Relaxed structures from a DFT study of these cases, among others:
- the reaction Mg* + F* + H2(g) → MgH* + HF(g) at a top Mg atom (originally bonded to 5 F) on MgF2(110)
- the reaction MgH* + F* → Mg vacancy + MgHF(g) at a top Mg atom (originally bonded to 5 F) on MgF2(110)
- the reaction Mg* + 2 F* → Mg vacancy + MgF2(g) at a top Mg atom (originally bonded to 5 F) on MgF2(110)
- the reaction Mg* + 2 F* + H2(g) → Mg vacancy + MgHF(g) + HF(g) at a top Mg atom (originally bonded to 5 F) on MgF2(110)
- the vacancy left by removing a top Mg atom (originally bonded to 5 F) and 2 F on MgF2(110)
- the etch reaction MgF2(s) + H2(g) → MgHF(g) + HF(g) of bulk MgF2 (P42/mnm)
- the reaction Mg* + F* + SiH4(g) → MgH* + SiH3F(g) at a top Mg atom (originally bonded to 5 F) on MgF2(110)
- the reaction Mg* + 2 F* + SiH4(g) → Mg vacancy + MgHF(g) + SiH3F(g) at a top Mg atom (originally bonded to 5 F) on MgF2(110)

They can include metastable forms and reference structures, such as a clean host or a free molecule. Learned potentials proposed many of the starting structures, and made any amorphous part.

A slab (95 F, 1 H and 48 Mg atoms), relaxed in r2SCAN+rVV10 with the first 40 atoms held:
144
Lattice="13.0206 0 0 6.5103 12.1487 0 0 0 30" pbc="T T F"
F 0.002 -0.001 6
F 6.512 -0.001 6
F 6.512 3.036 6
F 13.023 3.036 6
F 6.512 6.074 6
F 13.022 6.073 6
F 6.512 9.111 6
F 13.022 9.111 6
Mg 6.51 1.518 7.135
Mg 13.02 1.518 7.135
Mg 6.51 4.555 7.135
Mg 13.02 4.555 7.135
Mg 6.51 7.592 7.135
Mg 13.02 7.592 7.135
Mg 6.51 10.629 7.135
Mg 13.02 10.629 7.135
F 2.028 1.517 7.167
F 4.482 1.518 7.162
F 8.538 1.517 7.167
F 10.992 1.518 7.162
F 4.481 4.555 7.162
F 8.538 4.554 7.167
F 10.992 4.554 7.162
F 15.048 4.555 7.167
F 4.481 7.592 7.163
F 8.538 7.591 7.167
F 10.992 7.591 7.162
F 15.048 7.592 7.167
F 8.538 10.629 7.167
F 10.992 10.629 7.162
F 15.048 10.629 7.167
F 17.503 10.629 7.162
Mg 3.255 -0.001 7.346
Mg 9.765 -0.001 7.346
Mg 3.255 3.036 7.346
Mg 9.765 3.036 7.346
Mg 3.255 6.074 7.346
Mg 9.765 6.073 7.346
Mg 9.765 9.11 7.346
Mg 16.275 9.111 7.346
F 6.509 9.111 8.55
F 13.018 9.111 8.55
F 0 0 8.55
F 6.506 0 8.551
F 6.506 3.037 8.55
F 13.02 3.036 8.55
F 6.506 6.073 8.551
F 13.02 6.072 8.55
F 3.257 0.004 9.26
F 9.767 -0.001 9.258
F 3.257 3.036 9.265
F 9.767 3.036 9.259
F 3.257 6.068 9.26
F 9.767 6.073 9.259
F 9.768 9.111 9.258
F 16.278 9.111 9.258
F 1.3 1.52 10.538
Mg 3.256 1.522 10.542
F 5.211 1.521 10.542
F 7.81 1.517 10.528
Mg 9.766 1.517 10.533
F 11.722 1.517 10.53
Mg 6.514 3.036 10.532
Mg 13.018 3.037 10.532
Mg 3.256 4.55 10.542
F 5.212 4.552 10.542
F 7.81 4.556 10.528
Mg 9.766 4.555 10.533
F 11.722 4.556 10.531
F 14.32 4.552 10.538
Mg 6.511 6.074 10.533
Mg 13.021 6.074 10.533
F 5.212 7.592 10.533
F 7.81 7.593 10.529
Mg 9.766 7.592 10.533
F 11.722 7.593 10.533
F 14.32 7.592 10.53
Mg 16.276 7.592 10.53
Mg 6.511 9.111 10.533
Mg 13.021 9.111 10.533
F 7.809 10.629 10.53
Mg 9.766 10.629 10.53
F 11.722 10.629 10.534
F 14.32 10.629 10.529
Mg 16.276 10.629 10.533
F 18.232 10.629 10.532
Mg 6.51 12.147 10.533
Mg 13.021 12.147 10.534
H 3.254 3.036 11.767
F 9.765 3.036 11.808
F 9.765 6.073 11.807
F 16.275 6.079 11.805
F 9.765 9.11 11.806
F 16.276 9.111 11.807
F 9.765 12.143 11.804
F 16.275 12.147 11.807
F 6.525 3.036 12.513
F 13.013 3.036 12.512
F 6.519 6.077 12.515
F 13.017 6.076 12.515
F 6.514 9.111 12.516
F 13.025 9.111 12.516
F 13.03 12.146 12.515
F 19.527 12.146 12.515
Mg 3.256 3.036 13.61
Mg 3.257 0 13.718
Mg 9.767 -0.001 13.72
Mg 9.767 3.036 13.722
Mg 3.257 6.072 13.717
Mg 9.767 6.074 13.72
Mg 9.767 9.111 13.719
Mg 16.277 9.11 13.719
F 2.029 1.523 13.863
F 4.485 1.524 13.86
Mg 6.511 1.518 13.929
F 8.541 1.516 13.906
F 10.994 1.517 13.902
Mg 13.023 1.518 13.928
F 4.485 4.549 13.86
F 15.05 4.549 13.864
Mg 6.511 4.554 13.929
F 8.54 4.556 13.905
F 10.994 4.556 13.902
Mg 13.023 4.554 13.928
F 4.484 7.592 13.899
Mg 6.511 7.591 13.932
F 8.54 7.591 13.905
F 10.995 7.592 13.902
Mg 13.023 7.591 13.932
F 15.051 7.592 13.902
Mg 6.513 10.629 13.933
F 8.541 10.63 13.901
F 10.994 10.63 13.897
Mg 13.022 10.629 13.932
F 15.05 10.63 13.906
F 17.505 10.629 13.903
F 0.012 0.001 15.065
F 6.499 0.001 15.065
F 6.511 3.036 15.063
F 13.022 3.036 15.063
F 6.499 6.071 15.065
F 13.032 6.071 15.065
F 6.511 9.11 15.067
F 13.021 9.111 15.067

A slab (95 F, 1 H and 48 Mg atoms), relaxed in r2SCAN+rVV10 with the first 40 atoms held:
144
Lattice="13.0206 0 0 6.5103 12.1487 0 0 0 30" pbc="T T F"
F 0.002 -0.001 6
F 6.512 -0.001 6
F 6.512 3.036 6
F 13.023 3.036 6
F 6.512 6.074 6
F 13.022 6.073 6
F 6.512 9.111 6
F 13.022 9.111 6
Mg 6.51 1.518 7.135
Mg 13.02 1.518 7.135
Mg 6.51 4.555 7.135
Mg 13.02 4.555 7.135
Mg 6.51 7.592 7.135
Mg 13.02 7.592 7.135
Mg 6.51 10.629 7.135
Mg 13.02 10.629 7.135
F 2.028 1.517 7.167
F 4.482 1.518 7.162
F 8.538 1.517 7.167
F 10.992 1.518 7.162
F 4.481 4.555 7.162
F 8.538 4.554 7.167
F 10.992 4.554 7.162
F 15.048 4.555 7.167
F 4.481 7.592 7.163
F 8.538 7.591 7.167
F 10.992 7.591 7.162
F 15.048 7.592 7.167
F 8.538 10.629 7.167
F 10.992 10.629 7.162
F 15.048 10.629 7.167
F 17.503 10.629 7.162
Mg 3.255 -0.001 7.346
Mg 9.765 -0.001 7.346
Mg 3.255 3.036 7.346
Mg 9.765 3.036 7.346
Mg 3.255 6.074 7.346
Mg 9.765 6.073 7.346
Mg 9.765 9.11 7.346
Mg 16.275 9.111 7.346
F 6.509 3.036 8.549
F 6.509 6.074 8.549
F 6.508 -0.001 8.551
F 13.019 -0.001 8.551
F 13.019 3.037 8.551
F 13.018 6.074 8.55
F 6.509 9.111 8.551
F 13.019 9.111 8.551
F 3.258 -0.001 9.259
F 9.767 -0.001 9.259
F 3.257 3.036 9.26
F 9.766 3.036 9.259
F 3.257 6.073 9.26
F 9.767 6.073 9.259
F 9.767 9.11 9.259
F 16.279 9.11 9.259
Mg 0.001 0 10.534
F 1.3 1.518 10.532
Mg 3.256 1.518 10.535
F 5.213 1.517 10.535
F 7.809 1.519 10.533
Mg 9.766 1.518 10.534
F 11.722 1.518 10.535
Mg 6.51 3.036 10.53
Mg 13.021 3.037 10.534
Mg 3.256 4.555 10.536
F 5.213 4.555 10.53
F 7.809 4.555 10.532
Mg 9.766 4.555 10.533
F 11.722 4.555 10.534
F 14.32 4.555 10.533
Mg 6.51 6.074 10.53
Mg 13.021 6.073 10.534
F 5.213 7.593 10.535
F 7.809 7.591 10.533
Mg 9.766 7.592 10.534
F 11.722 7.592 10.535
F 14.32 7.591 10.533
Mg 16.277 7.592 10.535
Mg 6.512 9.111 10.534
Mg 13.022 9.11 10.534
F 7.81 10.629 10.531
Mg 9.766 10.629 10.533
F 11.722 10.629 10.537
F 14.32 10.629 10.531
Mg 16.276 10.63 10.533
F 18.233 10.63 10.537
Mg 13.021 12.147 10.534
F 9.763 0 11.808
F 3.262 3.036 11.81
F 9.763 3.037 11.808
F 3.262 6.073 11.81
F 9.763 6.072 11.808
F 9.763 9.109 11.808
F 16.273 9.112 11.807
F 9.762 12.146 11.807
F 0.006 0.001 12.518
F 6.517 -0.001 12.518
F 6.509 3.042 12.516
F 13.021 3.036 12.516
F 6.507 6.068 12.515
F 13.02 6.073 12.517
F 6.518 9.111 12.517
F 13.028 9.11 12.518
Mg 3.252 0.001 13.719
Mg 9.766 -0.001 13.721
Mg 9.771 3.036 13.721
Mg 3.28 3.05 13.728
Mg 3.283 6.06 13.728
Mg 9.772 6.073 13.72
Mg 9.765 9.11 13.721
Mg 16.272 9.108 13.719
F 2.038 1.53 13.906
F 4.489 1.509 13.892
Mg 6.51 1.515 13.932
F 8.539 1.522 13.909
F 10.995 1.516 13.9
Mg 13.028 1.52 13.933
H 4.459 4.554 13.937
Mg 6.509 4.554 13.923
F 8.538 4.555 13.91
F 10.995 4.555 13.899
Mg 13.026 4.555 13.931
F 15.057 4.555 13.894
F 4.49 7.601 13.893
Mg 6.51 7.594 13.932
F 8.539 7.586 13.908
F 10.995 7.594 13.9
Mg 13.028 7.589 13.933
F 15.058 7.579 13.906
Mg 6.511 10.63 13.934
F 8.539 10.629 13.904
F 10.993 10.63 13.901
Mg 13.021 10.628 13.934
F 15.049 10.63 13.903
F 17.503 10.628 13.902
F 0.006 0.001 15.068
F 6.479 3.042 15.06
F 13.018 3.038 15.067
F 6.479 6.067 15.06
F 13.017 6.071 15.068
F 6.516 9.11 15.069
F 13.026 9.108 15.067
F 13.025 12.147 15.069

A molecule (1 F, 1 H and 1 Mg atoms), relaxed in r2SCAN+rVV10:
3
pbc="F F F"
Mg 0.02 -0.003 0.006
H 1.62 -0.225 0.495
F -1.64 0.228 -0.501
